Relaxed point defects in BaZnS2 (Pnma)

Each is one defect in a periodic cell, named by the atoms that it adds and removes. Nearby atoms may have rearranged, and its site needn't be the most stable one. Unless it was free, the lattice is the bulk crystal's, which may come from another functional.

P in place of one S atom (Ba16PS31Zn16, charge -1), relaxed in r2SCAN:
64
Lattice="7.0815 -8.0801 0 7.0815 8.0801 0 0 0 13.9039" pbc="T T T"
S 5.424 -5.048 0.724
P 5.287 3.032 0.662
S 5.377 -1.032 0.752
S 12.458 -0.988 0.751
Ba 8.833 -5.049 1.756
Ba 1.583 -1.015 1.774
Ba 8.663 -1.005 1.775
Ba 8.541 3.032 1.755
Zn 5.268 -3.042 1.939
Zn 12.348 1.024 1.936
Zn 5.239 1.082 1.878
Zn 5.234 4.981 1.879
S 3.413 -3.057 3.357
S 10.513 -2.969 3.429
S 3.434 0.951 3.428
S 10.496 1.039 3.356
S 6.981 -7.043 3.574
S 6.983 -3.057 3.576
S 6.958 0.975 3.611
S 6.959 5.085 3.611
Zn 8.804 -3.022 5.024
Zn 1.723 1.001 5.022
Zn 8.802 1.009 5.008
Zn 8.802 5.049 5.011
Ba 5.129 -5.046 5.175
Ba 5.14 -1.035 5.174
Ba 12.224 -0.994 5.173
Ba 5.13 3.034 5.151
S 8.907 -5.051 6.24
S 8.94 3.029 6.234
S 1.834 -1.018 6.252
S 8.918 -1.003 6.253
S 5.251 -3.031 7.683
S 5.251 1.012 7.672
S 12.333 1.013 7.684
S 5.252 5.051 7.673
Ba 9.03 -3.033 8.72
Ba 1.948 1.015 8.719
Ba 9.032 1.018 8.719
Ba 9.032 5.045 8.717
Zn 5.358 -5.049 8.898
Zn 5.358 -1.003 8.893
Zn 12.44 -1.016 8.895
Zn 5.358 3.032 8.892
S 7.193 -5.048 10.331
S 7.199 -1.012 10.316
S 7.201 3.03 10.317
S 7.199 7.074 10.317
S 3.653 -1.015 10.524
S 10.734 -1.006 10.524
S 3.647 3.03 10.514
S 10.742 3.03 10.537
Zn 8.912 -5.049 11.974
Zn 1.816 -1.011 11.962
Zn 8.897 -1.008 11.961
Zn 8.895 3.03 11.963
Ba 5.487 -3.026 12.16
Ba 5.489 1.017 12.17
Ba 12.569 1.008 12.161
Ba 5.489 5.042 12.169
S 8.75 -3.019 13.164
S 1.669 0.999 13.165
S 8.83 1.005 13.168
S 8.832 5.055 13.167

P in place of one S atom (Ba16PS31Zn16, charge +1), relaxed in r2SCAN:
64
Lattice="7.0815 -8.0801 0 7.0815 8.0801 0 0 0 13.9039" pbc="T T T"
S 5.618 -0.998 0.633
S 12.265 -0.998 0.749
S 5.041 -4.922 0.809
S 5.15 2.938 0.817
Ba 1.257 -0.993 1.566
Ba 8.917 -5.107 1.731
Ba 8.846 3.017 1.7
Ba 8.836 -1.012 1.761
Zn 5.317 -2.864 1.931
Zn 12.341 1.099 1.948
Zn 5.267 5.013 1.937
Zn 5.223 0.845 1.999
S 7.029 -6.977 3.462
S 7.062 -3.129 3.463
S 10.605 -3.1 3.473
S 3.522 -2.032 3.517
P 3.523 0.167 3.519
S 7.1 1.098 3.474
S 10.601 1.065 3.469
S 7.066 4.953 3.47
Zn 8.856 -3.084 4.998
Zn 1.78 0.848 4.987
Zn 8.87 1.091 4.993
Zn 8.77 5.214 5.053
Ba 5.273 -5.043 5.237
Ba 12.363 -1.01 5.167
Ba 5.214 2.949 5.207
Ba 5.846 -0.998 5.421
S 8.943 -5.135 6.148
S 9.049 3.143 6.148
S 8.946 -1.006 6.187
S 1.335 -0.999 6.336
S 5.19 5.02 7.644
S 5.239 -3.04 7.719
S 5.249 1.005 7.73
S 12.27 1.007 7.665
Ba 9.005 -3.05 8.7
Ba 1.884 1 8.737
Ba 9.008 1.026 8.702
Ba 8.972 5.074 8.746
Zn 5.318 -5.084 8.903
Zn 12.406 -1.038 8.854
Zn 5.326 3.043 8.901
Zn 5.31 -1.029 8.955
S 7.152 -5.053 10.326
S 7.191 -1.008 10.311
S 7.16 3.04 10.322
S 7.108 7.074 10.345
S 10.686 -1.016 10.493
S 3.615 3.01 10.519
S 10.692 3.052 10.52
S 3.612 -1.001 10.561
Zn 8.864 -5.054 11.944
Zn 1.741 -1.017 11.939
Zn 8.86 3.007 11.946
Zn 8.866 -1.044 11.957
Ba 5.479 -3.022 12.12
Ba 5.49 1.013 12.126
Ba 12.454 1.013 12.14
Ba 5.381 5.041 12.145
S 1.59 1.015 13.143
S 8.679 5.034 13.147
S 8.793 -3.063 13.186
S 8.81 1.002 13.161

P in place of one S atom (Ba16PS31Zn16, charge +3), loosely relaxed in r2SCAN:
64
Lattice="7.0815 -8.0801 0 7.0815 8.0801 0 0 0 13.9039" pbc="T T T"
S 5.83 -1.369 0.468
S 5.233 -5.168 0.72
S 12.181 -1.012 0.735
S 5.166 2.981 0.951
Ba 1.104 -1.044 1.533
Ba 8.708 -4.998 1.743
Ba 8.79 -1.047 1.746
Ba 8.922 3.109 1.681
Zn 5.402 -3.203 1.853
Zn 4.548 -0.426 1.981
Zn 12.241 0.985 1.962
Zn 5.151 5.129 2.02
P 4.854 1.758 2.649
S 3.541 -2.301 3.102
S 6.761 1.017 3.353
S 7.012 -7.042 3.542
S 10.519 -3.074 3.517
S 10.459 1.054 3.471
S 6.995 4.972 3.509
S 6.944 -3.09 3.597
Zn 8.818 5.275 4.879
Zn 8.759 -3.052 5.028
Zn 8.812 1.109 5.089
Ba 12.169 -1.039 5.222
Ba 5.112 -5.015 5.259
Zn 1.352 1.045 5.3
Ba 5.307 3.121 5.445
Ba 5.419 -1.037 5.476
S 8.913 3.196 6.081
S 9.017 -5.064 6.236
S 2.028 -0.926 6.19
S 8.688 -0.946 6.174
S 12.351 1.024 7.629
S 5.289 -3.052 7.762
S 5.346 1.022 7.77
S 5.248 5.1 7.755
Ba 8.934 1.018 8.726
Ba 8.987 5.051 8.747
Ba 9.012 -3.041 8.753
Ba 2.028 0.985 8.8
Zn 5.381 -5.109 8.917
Zn 12.438 -0.94 8.915
Zn 5.366 -1.012 8.978
Zn 5.353 3.052 8.973
S 7.235 -5.138 10.32
S 7.18 7.083 10.349
S 7.207 -1.036 10.377
S 7.176 3.039 10.375
S 10.695 -0.989 10.496
S 10.682 2.974 10.464
S 3.661 -1.054 10.575
S 3.661 2.994 10.569
Zn 8.905 -5.07 11.983
Ba 5.498 -3.174 11.983
Zn 1.81 -1.01 11.956
Zn 8.905 -1.013 12.011
Zn 8.894 3.009 11.961
Ba 12.504 1 12.098
Ba 5.41 5.064 12.081
Ba 5.519 0.973 12.182
S 8.926 -3.067 13.192
S 1.765 0.996 13.224
S 8.813 1.02 13.217
S 8.705 5.037 13.151

P in place of one S atom (Ba16PS31Zn16, atomic moments summing to 0.5 μB), relaxed in r2SCAN:
64
Lattice="7.0815 -8.0801 0 7.0815 8.0801 0 0 0 13.9039" pbc="T T T"
S 5.368 -5.048 0.746
S 5.379 -1.031 0.733
S 12.461 -0.988 0.732
P 5.323 3.031 0.701
Ba 8.619 -5.048 1.797
Ba 1.595 -1.009 1.77
Ba 8.676 -1.01 1.77
Ba 8.753 3.032 1.805
Zn 5.268 -3.026 1.946
Zn 5.267 1.019 1.92
Zn 12.349 1.007 1.945
Zn 5.268 5.042 1.92
S 3.44 -3.022 3.392
S 10.503 -3.023 3.369
S 3.422 1.006 3.371
S 10.522 1.005 3.391
S 6.962 -7.073 3.595
S 6.963 -3.027 3.596
S 6.977 1.008 3.575
S 6.977 5.053 3.575
Zn 8.809 -3.026 5.01
Zn 1.727 1.006 5.01
Zn 8.805 1.003 5.013
Zn 8.805 5.057 5.014
Ba 5.14 -5.048 5.204
Ba 5.137 -1 5.193
Ba 12.217 -1.023 5.192
Ba 5.136 3.032 5.168
S 8.921 -5.05 6.217
S 1.84 -1.01 6.229
S 8.919 -1.01 6.229
S 8.916 3.03 6.216
S 5.247 -3.034 7.683
S 5.252 1.008 7.687
S 12.328 1.015 7.683
S 5.251 5.053 7.686
Ba 9.031 -3.032 8.708
Ba 1.951 1.014 8.709
Ba 9.02 1.02 8.71
Ba 9.02 5.042 8.71
Zn 5.356 -5.05 8.899
Zn 5.356 -1.016 8.893
Zn 12.437 -1.003 8.892
Zn 5.358 3.032 8.892
S 7.198 -5.049 10.326
S 7.2 -1.025 10.318
S 7.194 3.031 10.32
S 7.2 7.087 10.318
S 3.643 -1.04 10.523
S 10.724 -0.98 10.524
S 3.643 3.031 10.514
S 10.734 3.03 10.543
Zn 8.901 -5.05 11.963
Zn 1.814 -1.016 11.966
Zn 8.896 -1.003 11.967
Zn 8.891 3.03 11.966
Ba 5.498 -3.042 12.146
Ba 5.472 0.99 12.094
Ba 12.58 1.022 12.148
Ba 5.473 5.071 12.093
S 8.815 -3.033 13.182
S 1.734 1.013 13.182
S 8.752 1.017 13.188
S 8.753 5.043 13.187

P in place of one S atom (Ba16PS31Zn16, charge +2, atomic moments summing to 0.6 μB), relaxed in r2SCAN:
64
Lattice="7.0815 -8.0801 0 7.0815 8.0801 0 0 0 13.9039" pbc="T T T"
S 5.615 -0.995 0.612
S 5.061 -4.936 0.82
S 12.256 -1.008 0.762
S 5.147 2.944 0.793
Ba 1.198 -1.038 1.47
Ba 8.888 -5.062 1.684
Ba 8.822 2.996 1.666
Ba 8.84 -1.032 1.754
Zn 5.389 -2.873 1.879
Zn 5.233 0.874 1.915
Zn 12.346 1.087 1.945
Zn 5.266 4.991 1.947
S 7.1 -7.022 3.445
S 7.039 -3.133 3.491
S 10.61 -3.123 3.481
S 3.532 -1.95 3.499
P 3.523 0.162 3.505
S 7.028 1.051 3.496
S 10.605 1.065 3.477
S 7.101 4.949 3.451
Zn 8.865 -3.091 5.001
Zn 8.857 1.073 4.999
Zn 1.776 0.866 5.065
Zn 8.756 5.208 5.073
Ba 12.374 -1.032 5.186
Ba 5.304 -5.071 5.278
Ba 5.258 3.011 5.267
Ba 5.894 -1.044 5.521
S 9.036 3.132 6.13
S 8.945 -5.132 6.164
S 8.962 -1.01 6.188
S 1.362 -1.004 6.353
S 5.224 -3.059 7.729
S 5.227 1.004 7.731
S 12.281 0.992 7.672
S 5.2 5.027 7.663
Ba 9.012 -3.066 8.721
Ba 9.02 1.037 8.719
Ba 1.873 1.011 8.767
Ba 8.966 5.05 8.761
Zn 5.313 -5.097 8.91
Zn 12.404 -1.037 8.88
Zn 5.31 3.039 8.913
Zn 5.3 -1.033 8.961
S 7.146 -5.053 10.329
S 7.188 -1.012 10.299
S 7.156 3.032 10.317
S 7.108 7.068 10.36
S 10.684 -1.018 10.501
S 3.608 3.011 10.528
S 10.69 3.044 10.522
S 3.612 -1.008 10.558
Zn 8.849 -5.055 11.94
Zn 1.749 -1.025 11.925
Zn 8.855 2.99 11.939
Zn 8.858 -1.046 11.952
Ba 5.471 -3.049 12.101
Ba 5.491 1.027 12.097
Ba 12.449 1.027 12.134
Ba 5.38 5.023 12.13
S 1.609 1.012 13.14
S 8.695 5.014 13.132
S 8.778 -3.058 13.18
S 8.803 0.988 13.165
